Relaxed point defects in Pb2SnSr3Te6 (C2/m)

Each is one defect in a periodic cell, named by the atoms that it adds and removes. Nearby atoms may have rearranged, and its site needn't be the most stable one. Unless it was free, the lattice is the bulk crystal's, which may come from another functional.

One interstitial H atom (HPb8Sn4Sr12Te24, charge +1), relaxed in r2SCAN:
49
Lattice="6.7403 -7.0046 -7.6645 6.7403 7.0046 -7.6645 9.4363 -7.0046 7.6649" pbc="T T T"
Sr 16.2 -2.385 -11.455
Sr 11.977 -0.006 -11.368
Te 9.478 -4.714 -9.511
Te 17.544 -4.707 -9.524
Te 13.499 -2.303 -9.529
Te 9.335 -0.002 -9.479
Sn 18.884 -7.004 -7.66
Pb 10.79 -2.335 -7.651
Pb 10.785 2.336 -7.655
Pb 14.888 -4.623 -7.614
Sn 6.72 -0.003 -7.607
H 9.358 -7.063 -6.721
Te 16.218 -7.012 -5.798
Te 12.114 -4.72 -5.831
Te 20.22 -4.722 -5.803
Te 8.076 -2.312 -5.796
Te 16.175 -2.311 -5.798
Te 12.188 -0.002 -5.818
Te 8.075 2.305 -5.798
Te 7.972 -7.007 -5.672
Sr 5.383 -2.378 -3.857
Sr 9.495 -0.001 -3.881
Sr 5.384 2.371 -3.858
Sr 17.532 -9.362 -3.828
Sr 13.477 -7.007 -3.847
Sr 17.533 -4.653 -3.83
Sr 9.46 -4.621 -3.791
Sr 13.481 -2.346 -3.846
Te 14.842 -9.313 -1.865
Te 10.762 -7.003 -1.866
Te 6.757 -4.703 -1.868
Te 14.838 -4.692 -1.867
Te 2.735 -2.294 -1.851
Te 10.806 -2.293 -1.859
Te 6.731 0.002 -1.887
Te 14.793 0.003 -1.866
Sn 4.351 0.002 -0.221
Pb 16.12 -11.613 -0.058
Pb 16.112 -2.401 -0.06
Pb 12.133 -9.331 0.005
Sn 8.089 -7.005 -0.035
Pb 12.128 -4.683 0.006
Pb 8.145 -2.386 0.05
Te 5.379 -2.298 1.841
Te 13.502 -7.011 1.876
Te 9.432 -4.703 1.867
Te 13.477 -2.298 1.861
Sr 10.791 -7.008 3.85
Sr 6.74 -4.659 3.821

One interstitial H atom (HPb8Sn4Sr12Te24, charge -1), loosely relaxed in r2SCAN:
49
Lattice="6.7403 -7.0046 -7.6645 6.7403 7.0046 -7.6645 9.4363 -7.0046 7.6649" pbc="T T T"
Sr 16.252 -2.206 -11.588
Sr 12.041 -0.002 -11.458
Te 17.574 -4.643 -9.578
Te 13.537 -2.282 -9.574
Te 9.416 -4.613 -9.543
Te 9.33 0.001 -9.545
Pb 14.882 -4.673 -7.77
Pb 10.766 -2.314 -7.737
Pb 10.764 2.31 -7.736
Sn 18.854 -7.009 -7.636
Sn 14.815 -0.003 -7.62
Sn 10.785 -7.006 -6.864
Te 7.823 -7.005 -5.853
Te 12.279 -4.479 -5.857
Te 16.171 -7.005 -5.826
Te 20.183 -4.696 -5.796
Te 8.099 -2.34 -5.794
Te 16.188 -2.284 -5.796
Te 12.17 -0.005 -5.791
Te 8.102 2.332 -5.795
H 10.766 -7.008 -4.91
Sr 17.483 -9.353 -3.853
Sr 13.32 -7.006 -3.911
Sr 9.513 -4.8 -3.923
Sr 17.483 -4.656 -3.851
Sr 5.401 -2.344 -3.785
Sr 13.536 -2.29 -3.804
Sr 9.457 -0.001 -3.839
Sr 5.403 2.341 -3.784
Te 14.793 -9.244 -1.897
Te 14.79 -4.76 -1.896
Te 6.797 -4.719 -1.912
Te 2.677 -2.387 -1.875
Te 10.833 -2.356 -1.912
Te 6.795 -0.001 -1.886
Te 14.825 -0.002 -1.839
Te 10.729 -7.006 -1.747
Pb 16.18 -11.613 -0.061
Pb 16.18 -2.399 -0.061
Pb 8.141 -2.336 -0.102
Pb 12.139 -9.341 0.027
Sn 16.157 -7.004 0.003
Pb 12.134 -4.671 0.026
Te 5.536 -2.532 1.809
Te 13.537 -7.006 1.896
Te 9.448 -4.729 1.87
Te 13.444 -2.319 1.868
Sr 10.836 -7.007 3.89
Sr 6.795 -4.72 3.862

One interstitial H atom (HPb8Sn4Sr12Te24, atomic moments summing to 0.6 μB), loosely relaxed in r2SCAN:
49
Lattice="6.7403 -7.0046 -7.6645 6.7403 7.0046 -7.6645 9.4363 -7.0046 7.6649" pbc="T T T"
Sr 16.161 -2.335 -11.502
Sr 11.947 -0.002 -11.352
Te 9.465 -4.728 -9.497
Te 17.559 -4.68 -9.544
Te 13.485 -2.318 -9.513
Te 9.302 0.001 -9.461
Pb 14.863 -4.685 -7.683
Pb 10.786 -2.367 -7.654
Pb 10.784 2.364 -7.654
H 9.543 -7.029 -6.752
Te 16.222 -7.012 -5.79
Te 12.118 -4.727 -5.829
Te 20.177 -4.693 -5.786
Te 8.079 -2.325 -5.807
Te 16.169 -2.316 -5.806
Te 12.231 -0.004 -5.842
Te 8.08 2.317 -5.808
Te 7.785 -7.009 -5.592
Sr 13.492 -2.364 -3.85
Sr 9.555 -0.002 -3.923
Sr 17.511 -9.375 -3.812
Sr 13.488 -7.007 -3.834
Sr 9.418 -4.672 -3.837
Sr 17.508 -4.641 -3.813
Sr 5.406 -2.344 -3.831
Sr 5.406 2.339 -3.832
Te 6.94 0.001 -2.01
Te 14.838 -9.317 -1.851
Te 10.762 -7.002 -1.886
Te 6.744 -4.685 -1.85
Te 14.833 -4.69 -1.853
Te 10.823 -2.322 -1.882
Te 14.78 0 -1.869
Te 2.723 -2.285 -1.835
Sn 4.303 -0.007 -0.174
Pb 16.142 -11.694 0.03
Pb 12.13 -9.337 0.004
Sn 8.102 -7.007 -0.023
Sn 16.144 -7.007 0.034
Pb 12.126 -4.677 0.004
Pb 8.124 -2.326 -0.019
Pb 16.139 -2.321 0.027
Sn 12.132 -0.002 0.002
Te 5.388 -2.292 1.839
Te 13.49 -7.011 1.893
Te 9.427 -4.7 1.86
Te 13.439 -2.321 1.878
Sr 10.774 -7.009 3.844
Sr 6.753 -4.647 3.818
